Relaxed structures: amorphous Y70Zr18Ti12 oxide

A learned potential made each cell by melting and quenching, and DFT then relaxed it at 0 K.

A cell of the glass, with its volume free (O61Ti4Y26Zr7), relaxed in r2SCAN+rVV10:
98
Lattice="11.1575 0 0 0 11.1575 0 0 0 11.1575" pbc="T T T"
O 0.964 2.209 0.009
Zr 7.919 2.419 0.195
Y 9.249 10.253 0.279
O 5.416 10.604 0.345
Y 1.293 11.136 0.387
O 10.085 5.935 0.499
O 7.147 6.669 0.474
Zr 0.429 7.337 0.791
O 4.257 7.805 0.929
Y 3.103 3.007 0.982
Y 10.803 3.625 1.084
O 4.964 4.423 1.206
Y 6.221 8.582 1.2
O 7.474 4.243 1.261
O 1.562 9.029 1.523
O 2.929 0.877 1.693
O 9.303 2.225 1.764
O 10.747 10.957 1.757
O 6.664 1.82 1.891
Y 8.56 6.014 2.068
Y 4.981 0.388 2.305
O 1.349 6.465 2.343
O 7.803 9.968 2.251
O 1.47 3.412 2.396
Ti 6.014 3.575 2.452
O 9.89 8.124 2.525
Y 3.141 7.784 2.758
O 4.495 2.641 3.024
Y 8.353 0.752 3.124
O 4.963 9.385 3.127
O 10.054 4.748 3.178
O 7.343 7.403 3.227
Y 0.294 9.635 3.353
Ti 8.56 8.833 3.691
Y 2.308 1.694 3.751
Y 1.424 5.013 3.908
O 6.749 4.457 3.974
O 3.39 6.067 4.253
O 9.473 10.397 4.343
O 2.008 8.752 4.523
O 6.44 0.517 4.639
O 3.689 0.208 4.686
O 0.834 0.274 4.661
Zr 9.321 3.769 4.728
O 2.754 3.405 4.925
O 8.769 1.832 4.963
Zr 5.321 9.99 4.994
O 11.112 3.064 5.201
O 7.157 9.036 5.22
Y 7.236 6.632 5.349
O 9.335 7.875 5.326
Y 4.707 4.307 5.41
Zr 10.486 0.936 5.975
O 8.857 5.128 6.068
O 1.143 5.678 6.055
Y 2.245 10.349 6.107
O 5.275 6.281 6.189
Y 2.882 7.225 6.171
O 4.116 9.167 6.354
Y 7.2 1.277 6.677
Y 1.569 3.457 6.757
Y 10.545 6.714 6.845
O 6.436 3.31 6.949
Ti 8.452 9.093 6.857
O 10.141 10.478 7.044
O 0.987 1.253 7.218
O 1.15 8.631 7.218
O 3.619 4.121 7.394
O 7.488 7.604 7.368
O 9.313 2.135 7.484
O 7.486 10.397 7.65
O 9.695 8.334 8.166
Y 8.398 4.13 8.289
O 3.289 6.996 8.299
Y 5.546 6.958 8.285
O 5.619 0.867 8.38
O 9.814 5.69 8.551
Y 4.983 2.889 8.678
O 0.907 3.924 8.693
Zr 0.078 9.579 8.735
Y 11.011 2.087 9.198
Y 2.61 5.136 9.308
O 7.168 5.695 9.271
O 5.203 8.876 9.283
Zr 6.324 10.507 9.635
O 1.887 9.917 9.745
O 10.693 0.021 9.938
Y 8.812 7.111 9.86
O 4.741 5.716 10.044
O 3.437 3.226 10.105
O 6.604 3.379 10.083
Y 3.28 8.299 10.192
O 9.451 3.231 10.295
O 7.657 9.051 10.506
O 7.845 0.597 10.566
O 1.73 6.684 10.637
O 10.541 8.593 10.591
Ti 6.218 5.178 10.919

A cell of the glass, with its volume free (O61Ti5Y26Zr6), relaxed in r2SCAN+rVV10:
98
Lattice="11.0695 0 0 0 11.0695 0 0 0 11.0695" pbc="T T T"
Y 7.555 0.287 0.097
Y 5.294 8.849 0.064
O 1.371 6.782 0.183
O 7.647 9.039 0.248
Y 1.848 9.093 0.276
Y 10.625 1.31 0.381
Y 5.574 5.369 0.59
O 9.908 7.559 0.612
Y 8.707 4.15 0.814
O 3.966 6.926 0.832
O 1.288 3.005 0.866
O 3.779 1.904 1.111
O 1.009 10.939 1.302
O 3.691 9.816 1.444
Ti 5.674 2.256 1.546
O 9.266 10.954 1.703
O 7.297 5.813 1.905
O 6.416 0.549 2.045
Zr 0.351 6.824 2.008
O 9.986 2.586 2.099
O 10.198 5.203 2.138
O 7.276 3.057 2.169
O 4.931 3.931 2.248
Y 8.075 7.846 2.159
O 5.925 8.537 2.188
Y 2.855 0.524 2.521
O 1.538 8.435 2.455
Zr 0.398 3.741 2.788
Y 3.766 7.791 2.782
O 1.643 5.455 2.984
Y 10.928 10.068 3.054
Y 8.412 1.406 3.303
O 10.069 7.972 3.335
Zr 5.966 10.107 3.531
O 1.952 2.5 3.552
Y 6.667 4.703 3.804
Y 3.443 4.311 3.904
O 4.785 6.157 3.962
O 4.502 0.554 4.066
O 7.612 8.881 4.244
O 10.248 0.734 4.293
O 1.637 10.905 4.314
O 4.601 8.981 4.541
O 7.128 0.205 4.793
O 7.66 2.896 4.827
O 11.024 3.604 4.932
O 8.358 5.749 4.905
Zr 0.779 1.595 5.126
O 4.94 3.6 5.321
Y 9.094 7.678 5.41
Y 3.356 10.451 5.732
Y 5.965 1.789 5.848
O 2.908 5.247 5.833
Y 4.548 7.05 6.042
Y 8.936 4.03 6.141
O 0.021 7.518 6.307
O 2.546 1.724 6.407
Y 0.92 5.555 6.472
O 2.944 8.404 6.463
Y 7.093 9.882 6.576
O 6.64 7.735 6.814
O 0.102 0.805 6.949
O 5.156 10.883 6.861
O 9.261 9.863 7.152
Y 3.748 3.838 7.361
O 7.243 4.403 7.429
O 7.64 0.79 7.676
Y 1.28 8.697 7.737
O 10.292 5.014 7.764
O 9.352 2.554 7.857
O 1.369 3.504 7.895
Ti 9.418 0.442 7.962
Ti 1.595 1.334 8.049
O 5.285 2.371 7.97
O 4.463 5.852 8.019
O 2.398 10.744 8.039
O 1.671 6.525 8.449
Y 6.923 6.259 8.496
Ti 10.743 3.418 8.743
Y 4.511 0.496 8.822
Y 7.255 2.89 8.996
O 8.886 7.286 8.995
O 0.22 1.622 9.349
O 2.877 1.916 9.483
Y 10.895 6.349 9.691
Zr 3.407 6.589 9.744
O 0.24 8.813 9.703
O 9.308 10.847 9.739
O 3.29 8.606 9.753
O 5.924 10.546 9.943
O 5.56 6.966 10.044
Zr 9.281 8.814 10.147
O 10.455 4.296 10.319
O 7.212 4.731 10.272
O 3.615 4.524 10.479
O 8.666 2.177 10.71
O 6.012 2.178 10.893
Ti 2.839 2.949 11.013

A cell of the glass, with its volume free (O61Ti4Y26Zr7), relaxed in r2SCAN+rVV10:
98
Lattice="10.9669 0 0 0 10.9669 0 0 0 10.9669" pbc="T T T"
Y 7.351 10.643 0.139
O 8.82 7.003 0.164
O 2.388 10.66 0.185
Zr 1.919 6.979 0.281
Y 4.944 8.241 0.4
O 2.256 2.794 0.686
O 7.76 4.721 0.915
Y 8.222 2.574 0.967
Y 10.07 5.263 0.994
O 0.475 8.047 1.212
O 9.125 9.528 1.207
O 10.348 3.085 1.324
Ti 3.134 4.22 1.401
O 3.184 8.192 1.597
O 6.432 9.223 1.581
O 0.294 0.42 1.939
O 4.704 3.45 1.971
O 2.225 5.761 2.031
O 5.612 6.532 2.033
O 4.242 0.547 2.138
Y 7.799 7.565 2.246
O 7.867 0.731 2.259
Y 2.251 10.269 2.345
O 9.85 6.41 2.814
Y 6.36 4.624 2.925
Zr 9.606 10.644 2.853
Y 0.606 2.512 3.085
O 8.322 3.705 3.396
Y 3.764 7.037 3.363
Y 6.23 10.461 3.377
O 2.628 3.514 3.451
O 8.128 9.258 3.648
Zr 3.962 1.936 3.656
Y 0.622 7.491 3.828
O 2.075 0.957 3.955
O 2.43 8.827 4.017
O 7.492 6.289 4.146
O 10.003 1.278 4.222
O 6.038 2.022 4.17
O 10.726 9.587 4.251
O 0.102 4.22 4.412
Zr 9.292 5.22 4.513
O 5.22 8.289 4.493
O 4.542 0.071 4.723
O 2.234 6.392 4.939
Y 8.208 2.236 5.105
O 5.155 4.859 5.088
O 7.236 0.061 5.536
O 10.13 7 5.541
Y 1.978 4.358 5.623
Y 8.903 8.924 5.626
Y 0.375 0.406 5.819
Y 3.658 9.313 5.755
O 4.085 2.392 5.893
Y 6.167 6.821 5.875
Ti 5.713 0.953 5.976
O 8.664 4.169 6.072
O 1.489 2.204 6.6
Ti 5.121 3.943 6.686
O 6.486 2.519 6.854
O 7.449 8.141 6.945
O 9.551 1.53 7.071
O 10.169 9.867 7.108
O 2.151 10.477 7.075
O 4.582 7.922 7.23
O 4.799 10.888 7.248
Zr 3.073 1.363 7.454
O 3.453 4.485 7.496
O 0.722 4.897 7.515
O 5.982 5.266 7.69
Y 10.761 6.792 7.69
Y 9.679 3.645 7.963
Y 6.181 9.267 8.337
O 7.217 0.451 8.549
Zr 9.306 0.129 8.561
O 9.217 5.766 8.602
Y 4.229 6.315 8.677
O 4.702 2.345 8.796
Ti 6.523 2.115 8.996
Y 1.971 9.733 9.248
O 2.338 1.394 9.287
O 7.748 3.444 9.282
Y 1.835 3.936 9.307
O 0.602 7.911 9.419
O 0.027 2.887 9.45
O 8.387 9.356 9.497
O 5.959 7.279 9.673
O 10.922 10.431 9.731
Y 7.467 5.673 9.781
O 3.163 7.878 9.855
O 5.237 10.151 10.216
O 9.08 1.076 10.487
O 0.766 5.441 10.581
O 3.437 5.163 10.664
Zr 10 8.591 10.654
Y 4.084 1.136 10.898
Y 0.45 1.34 10.88
O 6.333 1.709 10.854

A cell of the glass, with its volume free (O63Ti5Y26Zr7), relaxed in r2SCAN+rVV10:
101
Lattice="11.082 0 0 0 11.082 0 0 0 11.082" pbc="T T T"
O 1.453 7.844 0
O 8.722 0.105 0.119
Zr 1.421 1.649 0.242
O 2.227 3.599 0.435
O 0.451 10.835 0.428
Y 6.088 3.608 0.493
O 7.452 5.802 0.516
O 4.543 7.991 0.486
O 4.697 5.295 0.569
Y 0.407 4.815 0.987
Y 9.144 2.144 1.072
O 7.374 8.5 1.244
Zr 8.966 7.192 1.274
O 2.711 9.668 1.443
O 6.051 10.947 1.557
Ti 2.884 7.818 1.741
O 4.787 2.571 1.899
O 2.121 6.043 1.945
Y 5.85 6.657 1.95
O 1.824 1.55 2.188
Y 4.011 0.526 2.274
O 7.555 3.216 2.302
O 10.438 3.393 2.272
Y 8.143 10.399 2.326
O 10.269 6.084 2.414
Y 3.313 4.109 2.453
Y 0.703 10.166 2.54
O 9.718 8.814 2.659
O 10.051 0.628 2.819
O 4.212 7.723 3.059
O 7.655 6.585 3.333
O 1.624 8.245 3.277
O 5.115 5.058 3.453
Y 8.937 4.62 3.577
Y 0.403 2.196 3.897
Y 5.939 2.866 3.936
Y 0.86 6.299 3.905
O 1.543 4.207 3.952
O 2.41 10.833 4.033
O 5.259 0.765 4.114
O 7.397 9.757 4.252
O 3.603 2.725 4.5
Y 8.845 8.019 4.631
Y 3.311 8.892 4.678
O 7.466 1.476 5.13
O 9.959 3.235 5.074
O 10.061 6.185 5.106
O 7.395 4.275 5.205
Y 6.002 6.121 5.262
Ti 6.523 10.943 5.277
Y 3.303 0.891 5.738
O 4.74 10.215 5.748
Y 2.812 4.124 5.963
O 1.762 6.142 5.964
O 1.022 1.251 6.201
O 7.346 7.547 6.241
Zr 8.457 2.827 6.308
O 4.344 7.557 6.285
O 4.953 4.61 6.364
O 9.717 8.949 6.423
O 1.937 8.983 6.402
Y 0.257 10.263 6.931
Y 10.756 5.728 7.092
O 7.001 10.447 7.062
O 3.876 2.52 7.387
Zr 2.651 7.324 7.406
O 9.358 1.319 7.473
O 6.751 2.594 7.685
O 1.297 4.092 7.674
Y 5.078 9.486 7.722
O 9.532 4.006 7.834
Zr 8.236 8.399 7.83
Ti 5.413 3.793 7.934
O 3.301 10.916 8.011
Y 0.09 2.33 8.137
O 0.74 7.477 8.324
O 3.541 5.579 8.46
O 9.261 6.778 8.484
Y 7.722 0.878 8.909
O 6.37 5.122 8.851
O 8.919 10.037 8.919
O 3.593 8.31 8.985
Zr 3.998 1.281 9.143
O 6.486 8.269 9.1
O 0.446 10.513 9.067
O 2.015 2.13 9.324
O 5.677 0.086 9.432
Zr 2.503 4.155 9.47
Y 8.431 4.926 9.588
O 4.612 3.239 9.702
Y 5.003 6.618 9.818
O 1.056 5.436 9.981
Ti 0.175 7.111 10.022
Y 2.279 9.704 10.202
O 7.841 2.822 10.406
Ti 10.075 10.19 10.356
O 10.784 2.547 10.618
O 3.239 0.554 10.932
O 9.958 5.945 10.935
O 9.966 8.449 10.877
Y 5.995 9.584 11.053

A cell of the glass, with its volume free (O61Ti4Y26Zr7), relaxed in r2SCAN+rVV10:
98
Lattice="11.0558 0 0 0 11.0558 0 0 0 11.0558" pbc="T T T"
O 1.536 8.9 0.294
Y 2.07 4.301 0.449
Y 5.664 5.932 0.405
Y 9.243 2.402 0.535
Y 6.661 10.764 0.531
Y 2.985 0.946 0.617
O 8.784 9.885 0.717
O 5.847 3.672 1.042
Y 8.32 7.748 1.142
O 6.04 8.649 1.166
Y 3.682 8.763 1.209
Y 0.428 7.204 1.435
O 4.979 0.579 1.686
O 10.666 0.732 1.718
O 2.16 2.572 1.707
O 7.858 1.089 2.031
O 7.067 6.142 2.063
O 4.258 6.559 2.097
O 9.856 3.589 2.217
O 2.757 10.611 2.219
O 1.609 5.33 2.409
O 9.721 6.612 2.557
Zr 9.184 10.686 2.617
O 10.635 9.135 2.696
Y 6.022 2.237 2.773
O 2.024 7.944 2.84
Y 8.403 4.822 3.23
Ti 2.842 6.418 3.247
Y 0.595 2.828 3.271
Y 6.079 7.744 3.3
O 4.42 9.05 3.334
O 8.015 8.944 3.471
Ti 4.386 10.883 3.518
Y 1.312 10.048 3.697
O 6.103 0.047 4.039
O 4.219 1.805 4.136
O 6.803 3.539 4.252
O 0.985 0.994 4.476
Y 9.952 7.708 4.529
O 9.222 0.061 4.646
O 9.818 3.018 4.995
O 1.955 3.407 5.034
O 8.448 6.151 4.987
O 3.31 6.59 4.995
O 3.187 10.506 5.07
O 0.151 6.058 5.393
O 5.967 8.229 5.429
Zr 2.713 1.587 5.492
Y 7.302 10.05 5.478
O 0.445 9.12 5.58
Ti 9.284 1.468 5.792
Y 5.834 2.959 6.22
Y 1.974 5.196 6.276
Y 3.891 8.497 6.264
O 7.555 1.159 6.371
Y 9.769 4.751 6.383
Y 7.158 6.787 6.619
O 7.232 4.615 6.824
O 8.489 8.573 6.767
O 4.223 1.498 6.986
O 4.184 4.412 7.052
O 10.135 0.624 7.22
Zr 0.581 10.194 7.196
O 1.736 0.933 7.319
O 4.969 9.934 7.727
O 0.482 4.381 7.814
O 2.651 6.665 7.825
O 5.325 7.272 7.843
O 2.418 9.49 7.846
O 9.188 3.037 7.911
O 8.915 6.009 8.178
Zr 3.534 0.258 8.441
O 6.588 2.686 8.387
Y 8.038 0.972 8.643
Ti 7.774 4.217 8.584
Zr 4.251 5.636 8.574
Y 0.283 2.191 8.683
O 10.929 9.206 8.84
Y 8.851 8.265 8.985
O 7.284 10.001 9.332
O 6.14 4.932 9.432
Y 1.878 7.952 9.442
Zr 5.552 8.732 9.367
Y 10.455 5.264 9.715
O 1.629 0.521 9.922
O 9.849 1.02 9.912
O 4.125 1.685 9.866
O 7.085 7.444 10.137
Zr 5.586 2.98 10.209
O 8.587 4.176 10.3
O 3.867 4.49 10.287
O 4.115 7.364 10.256
O 4.33 10.098 10.367
O 0.281 3.408 10.536
O 7.118 1.603 10.588
O 1.233 6.148 10.626
O 9.906 7.318 10.747
Y 11.003 10.474 10.928

A cell of the glass, with its volume free (O61Ti5Y26Zr6), relaxed in r2SCAN+rVV10:
98
Lattice="10.8955 0 0 0 10.8955 0 0 0 10.8955" pbc="T T T"
O 4.515 3.441 0.052
O 0.31 6.49 0.09
O 3.406 9.649 0.085
Zr 6.201 2.37 0.377
O 9.022 9.292 0.386
O 10.479 3.738 0.616
Y 2.308 7.522 0.716
Y 7.356 7.788 0.763
O 7.664 0.636 0.881
O 2.122 1.14 1.167
O 7.661 3.397 1.264
Ti 3.99 4.651 1.471
Y 9.358 2.138 1.647
O 8.348 6 1.585
O 2.57 3.594 1.814
O 4.228 6.482 1.827
Y 3.637 10.607 1.929
O 5.576 9.342 1.985
O 5.405 1.193 2.058
Y 10.493 5.442 2.239
O 5.26 3.969 2.644
Ti 6.751 10.756 2.571
Ti 1.759 2.101 2.7
O 2.677 8.67 2.676
O 10.621 7.873 2.799
O 7.858 8.938 2.903
Y 9.944 9.959 2.914
O 0.088 1.252 3.042
O 1.616 6.187 2.966
O 8.361 0.681 3.346
O 9.31 3.597 3.277
Y 7.401 4.656 3.255
Y 4.64 7.776 3.522
O 1.062 3.653 3.629
O 2.938 1.152 3.691
Ti 1.235 7.995 3.773
O 5.975 0.136 4.338
Y 4.931 2.225 4.267
O 6.396 6.568 4.299
O 0.842 9.687 4.39
O 9.126 5.975 4.471
Zr 8.1 7.76 4.643
Zr 2.013 5.162 4.701
Y 10.473 2.636 4.864
O 3.595 6.522 4.996
O 9.311 9.556 5.041
O 3.507 3.805 5.133
O 6.508 3.537 5.176
O 3.725 9.244 5.263
Y 7.913 0.282 5.518
O 1.015 7.121 5.489
Y 2.196 0.045 5.599
Y 5.186 5.213 5.89
O 6.889 9.028 5.873
O 0.709 4.365 6.067
O 4.002 1.142 6.258
O 0.974 1.656 6.442
O 8.985 2.023 6.359
Zr 5.213 9.985 6.398
Y 9.954 5.663 6.649
O 8.785 7.46 6.616
Y 10.554 8.892 6.755
Y 2.919 7.699 6.944
O 6.435 0.719 7.15
Y 2.681 3.075 7.135
O 1.616 9.632 7.327
O 5.051 8.029 7.426
Y 7.3 3.082 7.619
O 3.278 5.387 7.557
O 6.521 5.436 7.57
O 4.963 3.118 7.795
Y 7.175 7.474 8.098
Y 10.44 2.242 8.234
O 9.244 4.27 8.199
O 0.086 7.133 8.155
O 4.194 10.328 8.202
Ti 4.791 1.264 8.315
O 9.571 9.664 8.613
O 1.22 3.671 8.725
O 3.097 1.657 9.017
Y 1.535 5.76 9.127
O 8.534 1.655 9.181
O 2.79 7.652 9.233
Y 4.955 5.006 9.283
O 6.858 9.241 9.535
Y 1.938 10.493 9.46
Y 4.725 8.693 9.625
O 5.907 1.024 9.767
O 0.505 1.194 9.843
O 6.812 3.784 9.755
O 8.536 6.91 9.854
Zr 8.141 10.716 9.872
Zr 10.248 8.131 10.031
O 5.821 6.831 10.171
Y 8.662 4.747 10.423
Y 1.943 2.818 10.605
O 2.944 5.307 10.71
O 0.859 9.12 10.829
